Relaxed surfaces of Ti2In2O7 (Fd-3m)

Miller indices refer to the conventional cell with roughly a = 9.9 Å. A slab's termination, or an adsorbate's site, needn't be the most stable one. Unless it was free, the lattice is the bulk crystal's, which may come from another functional.

A (100) slab (12 In, 42 O and 12 Ti atoms), relaxed in r2SCAN with the first 26 atoms held:
66
Lattice="7.0312 0 0 0 7.0312 0 0 0 29.6154" pbc="T T F"
Ti 1.758 1.758 12.322
In 5.273 1.758 12.322
Ti 1.758 5.273 12.322
In 5.273 5.273 12.322
O 1.758 0 13.15
O 5.273 0 13.565
O 0.294 2.051 13.565
O 3.222 2.051 13.565
O 0.294 4.98 13.565
O 3.222 4.98 13.565
O 5.273 3.516 13.98
In 0 0 14.808
In 3.516 0 14.808
Ti 0 3.516 14.808
Ti 3.516 3.516 14.808
O 1.758 3.516 15.635
O 1.758 0 16.051
O 3.809 2.051 16.051
O 6.738 2.051 16.051
O 3.809 4.98 16.051
O 6.738 4.98 16.051
O 5.273 0 16.466
In 1.758 1.758 17.294
Ti 5.273 1.758 17.294
In 1.758 5.273 17.294
Ti 5.273 5.273 17.294
O 3.658 1.006 6.802
O 6.889 1.006 6.802
In 1.758 1.39 7.337
Ti 5.273 1.278 7.559
O 5.273 2.756 8.521
O 1.758 2.875 8.713
O 3.61 5.059 8.801
O 6.937 5.059 8.801
O 1.758 0.062 9.027
O 5.273 0.172 9.11
Ti 0.033 6.569 9.597
Ti 3.482 6.569 9.597
In 3.524 3.241 9.802
In 7.023 3.241 9.802
O 0.092 1.433 11.002
O 3.424 1.433 11.002
O 5.273 3.569 11.149
O 0.116 5.819 11.264
O 3.399 5.819 11.264
O 1.758 3.556 11.515
O 5.273 3.556 18.1
O 3.632 5.819 18.352
O 6.915 5.819 18.352
O 1.758 3.569 18.467
O 3.608 1.433 18.613
O 6.939 1.433 18.613
In 0.008 3.241 19.813
In 3.507 3.241 19.813
Ti 3.549 6.569 20.018
Ti 6.998 6.569 20.018
O 1.758 0.172 20.505
O 5.273 0.062 20.588
O 0.094 5.059 20.814
O 3.422 5.059 20.814
O 5.273 2.875 20.903
O 1.758 2.756 21.094
Ti 1.758 1.278 22.057
In 5.273 1.39 22.278
O 0.143 1.006 22.814
O 3.373 1.006 22.814

A (100) slab (12 In, 42 O and 12 Ti atoms), relaxed in r2SCAN with the first 28 atoms held:
66
Lattice="7.0312 0 0 0 7.0312 0 0 0 29.2002" pbc="T T F"
O 1.758 0 11.907
O 5.273 0 12.322
O 0.294 2.051 12.322
O 3.222 2.051 12.322
O 0.294 4.98 12.322
O 3.222 4.98 12.322
O 5.273 3.516 12.737
In 0 0 13.565
In 3.516 0 13.565
Ti 0 3.516 13.565
Ti 3.516 3.516 13.565
O 1.758 3.516 14.392
O 1.758 0 14.808
O 3.809 2.051 14.808
O 6.738 2.051 14.808
O 3.809 4.98 14.808
O 6.738 4.98 14.808
O 5.273 0 15.223
In 1.758 1.758 16.051
Ti 5.273 1.758 16.051
In 1.758 5.273 16.051
Ti 5.273 5.273 16.051
O 5.273 3.516 16.878
O 3.809 1.464 17.294
O 6.738 1.464 17.294
O 1.758 3.516 17.294
O 3.809 5.567 17.294
O 6.738 5.567 17.294
O 4.572 1.472 7.555
O 5.975 1.472 7.555
O 1.758 3.516 7.561
O 4.572 5.559 7.555
O 5.975 5.559 7.555
O 1.758 0 7.954
Ti 3.534 0 8.515
Ti 7.012 0 8.515
In 0.102 3.516 8.66
In 3.414 3.516 8.66
O 5.273 0 9.677
O 0.326 1.486 9.742
O 3.19 1.486 9.742
O 0.326 5.545 9.742
O 3.19 5.545 9.742
O 5.273 3.516 9.781
O 1.758 3.516 10.526
Ti 1.758 1.726 11.036
In 5.273 1.724 11.005
Ti 1.758 5.305 11.036
In 5.273 5.307 11.005
O 1.758 0 17.849
In 3.628 3.516 18.409
In 6.919 3.516 18.409
Ti 3.556 0 18.466
Ti 6.991 0 18.466
O 5.273 0 19.321
O 5.273 3.516 19.682
O 0.386 1.655 19.804
O 3.129 1.655 19.804
O 0.386 5.376 19.804
O 3.129 5.376 19.804
Ti 1.758 1.72 20.968
Ti 1.758 5.311 20.968
In 5.273 1.728 21.15
In 5.273 5.304 21.15
O 1.758 3.516 21.558
O 1.758 0 21.721

A (331) slab (20 In, 70 O and 20 Ti atoms), relaxed in r2SCAN with the first 43 atoms held:
110
Lattice="7.0312 0 0 3.5156 15.3242 0 0 0 26.4872" pbc="T T F"
O 3.222 2.487 11.343
O 7.325 2.487 11.343
O 5.273 8.066 11.533
O 1.758 7.662 11.628
O 3.809 0.067 11.914
O 6.738 0.067 11.914
In 3.516 6.452 11.913
In 7.031 6.452 11.913
O 3.222 12.837 11.912
O 7.325 12.837 11.912
In 5.273 14.114 11.913
Ti 8.789 14.114 11.913
O 5.273 5.242 12.198
O 1.758 4.838 12.294
O 3.809 10.418 12.483
O 6.738 10.418 12.483
O 5.273 2.419 12.864
Ti 3.516 1.613 13.054
Ti 7.031 1.613 13.054
Ti 5.273 9.275 13.054
In 8.789 9.275 13.054
O 1.758 0.807 13.244
O 3.809 8.133 13.625
O 6.738 8.133 13.625
O 8.789 13.712 13.814
O 5.273 13.308 13.909
O 3.222 3.159 14.194
O 7.325 3.159 14.194
Ti 1.758 4.436 14.194
In 5.273 4.436 14.194
O 3.222 5.713 14.195
O 7.325 5.713 14.195
In 3.516 12.098 14.194
In 7.031 12.098 14.194
O 8.789 10.888 14.479
O 5.273 10.484 14.575
O 3.809 0.739 14.764
O 6.738 0.739 14.764
O 8.789 8.064 15.145
Ti 3.516 7.259 15.335
Ti 7.031 7.259 15.335
In 5.273 14.921 15.335
Ti 8.789 14.921 15.335
O 3.078 4.534 7.119
O 7.468 4.534 7.119
Ti 1.758 3.174 7.401
O 3.384 1.92 7.507
O 7.163 1.92 7.507
In 5.273 2.886 7.579
O 3.471 14.246 7.963
O 7.076 14.246 7.963
Ti 8.789 13.377 8.536
Ti 3.442 5.625 8.587
Ti 7.104 5.625 8.587
In 5.273 13.349 8.63
O 5.273 4.621 8.704
O 1.758 6.608 8.721
O 4.11 7.262 8.734
O 6.437 7.262 8.734
O 1.758 3.254 9.138
O 2.995 12.071 9.123
O 7.552 12.071 9.123
In 3.565 0.693 9.35
In 6.981 0.693 9.35
O 5.273 1.902 9.547
In 8.789 8.582 9.623
Ti 5.273 8.446 9.657
O 3.749 9.543 9.681
O 6.798 9.543 9.681
O 8.789 14.524 9.936
O 5.273 15.107 9.981
O 3.329 5.025 10.355
O 7.217 5.025 10.355
O 5.273 12.1 10.379
Ti 3.469 11.29 10.722
Ti 7.077 11.29 10.722
In 5.273 3.584 10.854
Ti 1.758 3.606 10.951
O 8.789 10.448 10.992
O 5.273 6.615 15.421
O 3.446 13.637 15.923
O 7.101 13.637 15.923
O 5.273 3.533 16.054
O 1.758 3.991 16.055
In 3.465 2.392 16.405
In 7.082 2.392 16.405
O 3.86 8.774 16.496
O 6.687 8.774 16.496
In 8.789 9.794 16.542
O 1.758 1.158 16.668
O 5.273 0.674 16.814
O 3.129 6.215 16.909
O 7.418 6.215 16.909
Ti 5.273 9.881 17.008
O 3.528 11.191 17.032
O 7.019 11.191 17.032
Ti 3.496 12.864 17.603
Ti 7.051 12.864 17.603
In 5.273 4.869 17.744
Ti 1.758 4.908 17.803
O 3.39 3.824 18.083
O 7.157 3.824 18.083
O 5.273 13.17 18.144
O 8.789 13.081 18.246
O 8.789 8.882 18.427
In 3.435 7.589 18.529
In 7.111 7.589 18.529
O 5.273 9.31 18.652
O 5.273 6.597 18.897
O 1.758 6.224 19.162

A (211) slab (24 In, 84 O and 24 Ti atoms), relaxed in r2SCAN with the first 56 atoms held:
132
Lattice="7.0312 0 0 0 17.2229 0 0 0 26.8784" pbc="T T F"
O 3.809 1.913 11.24
O 6.738 1.913 11.24
O 3.809 6.219 11.24
O 6.738 6.219 11.24
Ti 0 0 11.409
Ti 3.516 0 11.409
In 0 8.611 11.409
In 3.516 8.611 11.409
O 0.294 11.004 11.579
O 3.222 11.004 11.579
O 0.294 15.31 11.579
O 3.222 15.31 11.579
O 5.273 3.828 12.085
O 5.273 16.745 12.085
O 1.758 3.588 12.424
In 1.758 5.741 12.424
Ti 5.273 5.741 12.424
O 1.758 7.894 12.424
Ti 1.758 14.352 12.424
In 5.273 14.352 12.424
O 5.273 7.654 12.763
O 5.273 11.96 12.763
O 0.294 0.478 13.27
O 3.222 0.478 13.27
O 0.294 13.395 13.27
O 3.222 13.395 13.27
In 0 2.87 13.439
In 3.516 2.87 13.439
Ti 0 11.482 13.439
Ti 3.516 11.482 13.439
O 3.809 5.263 13.609
O 6.738 5.263 13.609
O 3.809 9.569 13.609
O 6.738 9.569 13.609
O 1.758 11.004 14.115
O 1.758 15.31 14.115
Ti 1.758 0 14.454
In 5.273 0 14.454
O 5.273 2.153 14.454
In 1.758 8.611 14.454
Ti 5.273 8.611 14.454
O 5.273 15.07 14.454
O 1.758 1.913 14.793
O 1.758 6.219 14.793
O 3.809 7.654 15.299
O 6.738 7.654 15.299
O 3.809 11.96 15.299
O 6.738 11.96 15.299
Ti 0 5.741 15.469
Ti 3.516 5.741 15.469
In 0 14.352 15.469
In 3.516 14.352 15.469
O 0.294 3.828 15.638
O 3.222 3.828 15.638
O 0.294 16.745 15.638
O 3.222 16.745 15.638
O 2.515 9.425 6.831
O 6.871 8.676 7.204
O 4.663 1.113 7.259
O 3.384 4.866 7.34
In 3.681 2.888 7.594
Ti 1.408 8.29 7.933
Ti 3.054 10.741 7.936
O 1.361 6.377 7.956
O 5.276 15.067 8.079
Ti 5.15 16.899 8.291
O 1.923 1.996 8.416
O 4.738 10.521 8.425
In 5.301 8.395 8.492
O 2.736 12.463 8.57
O 1.57 15.208 8.565
In 1.673 0.018 8.731
O 5.407 6.207 8.748
Ti 3.321 5.782 8.94
O 3.326 7.732 9.002
Ti 0.1 5.898 9.334
O 1.97 10.033 9.283
O 6.99 12.153 9.298
In 6.877 14.24 9.323
O 6.593 17.204 9.347
In 3.329 14.323 9.435
O 3.751 16.816 9.425
O 3.94 3.736 9.512
O 6.727 3.903 9.544
O 0.438 7.909 9.576
O 1.855 5.152 10.098
Ti 1.492 11.606 10.242
In 1.693 3.031 10.28
Ti 5.363 3.054 10.494
In 5.232 11.427 10.478
O 5.084 13.617 10.454
O 5.27 9.291 10.564
O 1.736 0.298 10.839
O 1.851 13.331 10.79
O 5.252 5.443 16.039
O 5.366 9.633 16.089
O 1.754 13.672 16.314
Ti 1.848 2.687 16.384
O 1.568 9.346 16.424
In 1.716 11.537 16.401
In 5.209 2.71 16.598
Ti 5.008 11.358 16.637
O 5.37 0.589 16.781
O 3.211 1.838 17.335
O 3.953 15.055 17.302
O 0.424 2.005 17.367
In 6.844 8.641 17.443
O 3.077 5.76 17.531
O 0.235 6.148 17.453
Ti 3.615 17.066 17.544
In 3.361 8.724 17.555
O 3.475 10.811 17.58
O 5.486 12.931 17.596
O 6.842 15.232 17.876
Ti 6.836 17.182 17.938
In 5.188 5.723 18.147
O 1.892 16.757 18.13
O 5.085 7.755 18.313
O 6.252 10.501 18.309
In 1.785 14.569 18.387
O 5.439 3.745 18.463
O 1.223 12.443 18.453
Ti 1.634 6.065 18.587
O 1.76 7.896 18.799
Ti 6.569 12.223 18.943
Ti 4.924 14.674 18.946
O 4.877 16.587 18.923
In 0.166 2.853 19.285
O 6.899 0.875 19.539
O 1.148 4.628 19.62
O 3.356 14.288 19.674
O 6.03 13.539 20.047

A (110) slab (12 In, 42 O and 12 Ti atoms), relaxed in r2SCAN with the first 22 atoms held:
66
Lattice="7.0312 0 0 0 9.9436 0 0 0 23.7826" pbc="T T F"
In 0 0 10.866
In 3.516 0 10.866
O 5.273 1.243 10.866
O 1.758 1.658 10.866
O 5.273 4.144 10.866
Ti 0 4.972 10.866
Ti 3.516 4.972 10.866
O 1.758 5.8 10.866
O 5.273 8.285 10.866
O 1.758 8.701 10.866
O 0.294 3.729 12.33
O 3.222 3.729 12.33
O 3.809 6.215 12.33
O 6.738 6.215 12.33
Ti 1.758 2.486 12.623
In 5.273 2.486 12.623
In 1.758 7.458 12.623
Ti 5.273 7.458 12.623
O 0.294 1.243 12.917
O 3.222 1.243 12.917
O 3.809 8.701 12.917
O 6.738 8.701 12.917
O 5.273 0.036 6.707
O 1.758 9.907 6.707
O 1.758 3.43 7.26
O 5.273 6.513 7.26
Ti 0 0 7.371
Ti 3.516 0 7.371
O 5.273 3.794 7.482
O 1.758 6.15 7.482
In 0 4.972 7.575
In 3.516 4.972 7.575
O 0.046 1.331 8.583
O 3.47 1.331 8.583
O 3.561 8.613 8.583
O 6.986 8.613 8.583
Ti 1.758 2.576 8.899
Ti 5.273 7.368 8.899
In 5.273 2.643 9.232
In 1.758 7.301 9.232
O 0.355 3.706 9.415
O 3.16 3.706 9.415
O 3.871 6.238 9.415
O 6.676 6.238 9.415
O 5.273 3.84 14.24
O 1.758 6.103 14.24
O 1.758 3.392 14.413
O 5.273 6.551 14.413
O 5.273 0.996 14.476
O 1.758 8.947 14.476
Ti 0 0 14.566
Ti 3.516 0 14.566
In 0 4.972 14.638
In 3.516 4.972 14.638
O 0.544 1.193 15.816
O 2.972 1.193 15.816
O 4.06 8.75 15.816
O 6.487 8.75 15.816
In 5.273 2.507 15.971
In 1.758 7.436 15.971
Ti 1.758 2.634 16.06
Ti 5.273 7.31 16.06
O 0.038 3.548 16.407
O 3.478 3.548 16.407
O 3.553 6.396 16.407
O 6.994 6.396 16.407
